Relaxed structures from a DFT study of HCl adsorbed on Si0.5Ge0.5(100), with OH on each dimer's Si and H on its Ge, on alternate sides of the row

They can include metastable forms and reference structures, such as a clean host or a free molecule. Learned potentials proposed many of the starting structures, and made any amorphous part.

A slab (ClGe28H25O4Si28), relaxed in r2SCAN+rVV10 with the first 32 atoms held:
86
Lattice="11.0667 0 0 0 11.0667 0 0 0 28" pbc="T T F"
H 3.598 0.842 5.015
H 9.121 0.841 5.006
H 4.704 1.916 5.021
H 10.257 1.954 5.036
H 0.807 3.582 5.037
H 6.372 3.599 5.017
H 1.93 4.685 5.029
H 7.483 4.721 5.046
H 9.133 6.326 5.044
H 3.584 6.371 5
H 4.724 7.489 5.036
H 10.237 7.505 5.044
H 0.831 9.102 5.049
H 6.342 9.119 5.042
H 1.928 10.234 5.017
H 7.467 10.225 5.018
Ge 2.767 0 5.959
Ge 8.3 0 5.959
Si 0 2.767 5.959
Ge 5.533 2.767 5.959
Ge 2.767 5.533 5.959
Si 8.3 5.533 5.959
Si 0 8.3 5.959
Si 5.533 8.3 5.959
Si 1.383 1.383 7.343
Ge 6.917 1.383 7.343
Si 4.15 4.15 7.343
Ge 9.683 4.15 7.343
Si 1.383 6.917 7.343
Si 6.917 6.917 7.343
Ge 4.15 9.683 7.343
Ge 9.683 9.683 7.343
Si 2.722 2.809 8.675
Si 0.047 5.517 8.702
Ge 5.539 5.528 8.721
Ge 2.754 8.275 8.742
Si 8.257 8.305 8.689
Si 5.546 11.051 8.714
Ge 0.001 0.041 8.761
Ge 8.334 2.737 8.788
Ge 4.114 1.387 9.988
Ge 9.664 6.905 9.99
Si 1.361 4.131 10.131
Si 6.938 4.158 10.065
Si 1.397 9.697 10.06
Si 9.719 1.395 10.227
Ge 4.166 6.914 10.215
Ge 6.906 9.674 10.165
Ge 5.533 2.774 11.374
Si 8.29 5.536 11.362
Ge 11.052 8.325 11.376
Si 2.77 11.053 11.36
Si 0.034 2.765 11.575
Ge 2.722 5.498 11.607
Si 5.537 8.308 11.627
Ge 8.342 11.061 11.634
Si 1.449 1.286 12.814
Si 6.992 6.851 12.826
Si 4.082 9.76 12.834
Ge 6.832 1.432 12.938
Ge 4.197 4.074 12.948
Ge 9.65 4.241 12.865
Ge 1.296 6.987 12.935
Si 9.766 9.608 12.923
Si 5.007 0.426 14.114
Ge 3.26 2.155 14.14
Si 6.047 5.083 14.073
Ge 8.799 7.768 14.127
Ge 2.263 8.886 14.129
Si 0.488 10.602 14.085
Ge 7.775 3.333 14.153
Si 10.548 6.047 14.167
H 2.831 2.49 15.58
H 8.148 3.008 15.611
O 5.551 5.562 15.615
H 8.354 8.133 15.554
H 2.667 8.54 15.57
O 5.371 10.922 15.628
O 11.06 11.046 15.603
O 10.885 5.639 15.725
H 0.751 5.574 15.972
H 0.61 0.493 16.132
H 6.126 6.173 16.088
H 5.877 0.433 16.204
H 4.022 5.496 16.282
Cl 2.878 5.437 16.952

A slab (ClGe28H25O4Si28), relaxed in r2SCAN+rVV10 with the first 32 atoms held:
86
Lattice="11.0667 0 0 0 11.0667 0 0 0 28" pbc="T T F"
H 3.598 0.842 5.015
H 9.121 0.841 5.006
H 4.704 1.916 5.021
H 10.257 1.954 5.036
H 0.807 3.582 5.037
H 6.372 3.599 5.017
H 1.93 4.685 5.029
H 7.483 4.721 5.046
H 9.133 6.326 5.044
H 3.584 6.371 5
H 4.724 7.489 5.036
H 10.237 7.505 5.044
H 0.831 9.102 5.049
H 6.342 9.119 5.042
H 1.928 10.234 5.017
H 7.467 10.225 5.018
Ge 2.767 0 5.959
Ge 8.3 0 5.959
Si 0 2.767 5.959
Ge 5.533 2.767 5.959
Ge 2.767 5.533 5.959
Si 8.3 5.533 5.959
Si 0 8.3 5.959
Si 5.533 8.3 5.959
Si 1.383 1.383 7.343
Ge 6.917 1.383 7.343
Si 4.15 4.15 7.343
Ge 9.683 4.15 7.343
Si 1.383 6.917 7.343
Si 6.917 6.917 7.343
Ge 4.15 9.683 7.343
Ge 9.683 9.683 7.343
Si 2.723 2.809 8.675
Si 0.047 5.518 8.702
Ge 5.538 5.529 8.721
Ge 2.756 8.274 8.743
Si 8.255 8.307 8.689
Si 5.546 11.052 8.714
Ge 0.001 0.041 8.761
Ge 8.333 2.738 8.787
Ge 4.118 1.391 9.989
Ge 9.66 6.904 9.989
Si 1.366 4.134 10.13
Si 6.935 4.158 10.065
Si 1.399 9.697 10.06
Si 9.718 1.395 10.225
Ge 4.167 6.914 10.218
Ge 6.902 9.672 10.166
Ge 5.534 2.777 11.381
Si 8.282 5.539 11.361
Ge 11.052 8.323 11.373
Si 2.776 11.052 11.357
Ge 8.333 0.001 11.63
Si 0.035 2.77 11.568
Ge 2.732 5.491 11.613
Si 5.537 8.306 11.633
Si 1.461 1.301 12.805
Si 6.982 6.84 12.835
Si 4.093 9.772 12.839
Ge 6.836 1.438 12.947
Ge 9.633 4.226 12.852
Ge 1.292 6.98 12.932
Si 9.753 9.607 12.912
Ge 4.213 4.078 12.963
Si 0.497 10.598 14.032
Si 5.018 0.436 14.139
Ge 3.265 2.158 14.149
Si 6.044 5.09 14.126
Si 10.534 6.023 14.137
Ge 8.799 7.765 14.117
Ge 2.264 8.884 14.116
Ge 7.772 3.336 14.166
O 0.01 0.003 15.582
H 2.813 2.493 15.584
H 8.187 3.002 15.606
O 5.552 5.54 15.642
H 8.373 8.129 15.551
H 2.636 8.564 15.574
O 10.872 5.47 15.661
O 5.378 11.029 15.676
H 6.304 0.017 15.949
H 0.609 0.587 16.06
H 6.155 6.08 16.16
H 9.564 0.021 16.259
H 0.279 6.061 16.252
Cl 8.425 0.048 16.945

A slab (ClGe28H25O4Si28), relaxed in r2SCAN+rVV10 with the first 32 atoms held:
86
Lattice="11.0667 0 0 0 11.0667 0 0 0 28" pbc="T T F"
H 3.598 0.842 5.015
H 9.121 0.841 5.006
H 4.704 1.916 5.021
H 10.257 1.954 5.036
H 0.807 3.582 5.037
H 6.372 3.599 5.017
H 1.93 4.685 5.029
H 7.483 4.721 5.046
H 9.133 6.326 5.044
H 3.584 6.371 5
H 4.724 7.489 5.036
H 10.237 7.505 5.044
H 0.831 9.102 5.049
H 6.342 9.119 5.042
H 1.928 10.234 5.017
H 7.467 10.225 5.018
Ge 2.767 0 5.959
Ge 8.3 0 5.959
Si 0 2.767 5.959
Ge 5.533 2.767 5.959
Ge 2.767 5.533 5.959
Si 8.3 5.533 5.959
Si 0 8.3 5.959
Si 5.533 8.3 5.959
Si 1.383 1.383 7.343
Ge 6.917 1.383 7.343
Si 4.15 4.15 7.343
Ge 9.683 4.15 7.343
Si 1.383 6.917 7.343
Si 6.917 6.917 7.343
Ge 4.15 9.683 7.343
Ge 9.683 9.683 7.343
Si 2.722 2.808 8.675
Si 0.046 5.517 8.703
Ge 5.537 5.53 8.72
Ge 2.757 8.274 8.742
Si 8.257 8.303 8.689
Si 5.546 11.05 8.715
Ge 0.003 0.041 8.761
Ge 8.334 2.739 8.787
Ge 4.115 1.388 9.988
Ge 9.66 6.902 9.993
Si 1.365 4.134 10.13
Si 6.938 4.162 10.063
Si 1.399 9.695 10.059
Si 9.72 1.396 10.223
Ge 4.166 6.913 10.219
Ge 6.903 9.668 10.165
Ge 5.528 2.786 11.37
Si 8.28 5.541 11.37
Ge 11.052 8.324 11.373
Si 2.771 11.053 11.361
Si 0.036 2.768 11.57
Ge 2.729 5.492 11.612
Si 5.543 8.298 11.635
Ge 8.343 11.057 11.624
Si 1.45 1.292 12.811
Si 4.08 9.75 12.838
Ge 6.843 1.44 12.917
Ge 9.637 4.226 12.857
Si 6.987 6.843 12.854
Ge 1.29 6.979 12.931
Si 9.766 9.609 12.915
Ge 4.227 4.097 12.961
Si 4.999 0.452 14.068
Ge 3.258 2.179 14.127
Si 10.53 6.03 14.145
Ge 8.803 7.78 14.127
Ge 2.246 8.887 14.123
Si 0.481 10.611 14.075
Ge 7.772 3.323 14.161
Si 6.066 5.089 14.154
H 2.845 2.478 15.581
H 8.176 2.959 15.6
H 8.383 8.15 15.557
H 2.643 8.546 15.57
O 5.4 10.988 15.623
O 11.06 11.052 15.599
O 5.714 5.467 15.714
O 10.877 5.471 15.664
H 5.647 6.4 15.966
H 0.571 0.582 16.082
H 5.918 0.53 16.16
H 0.178 6.097 16.294
H 5.429 9.499 16.343
Cl 5.496 8.396 17.081
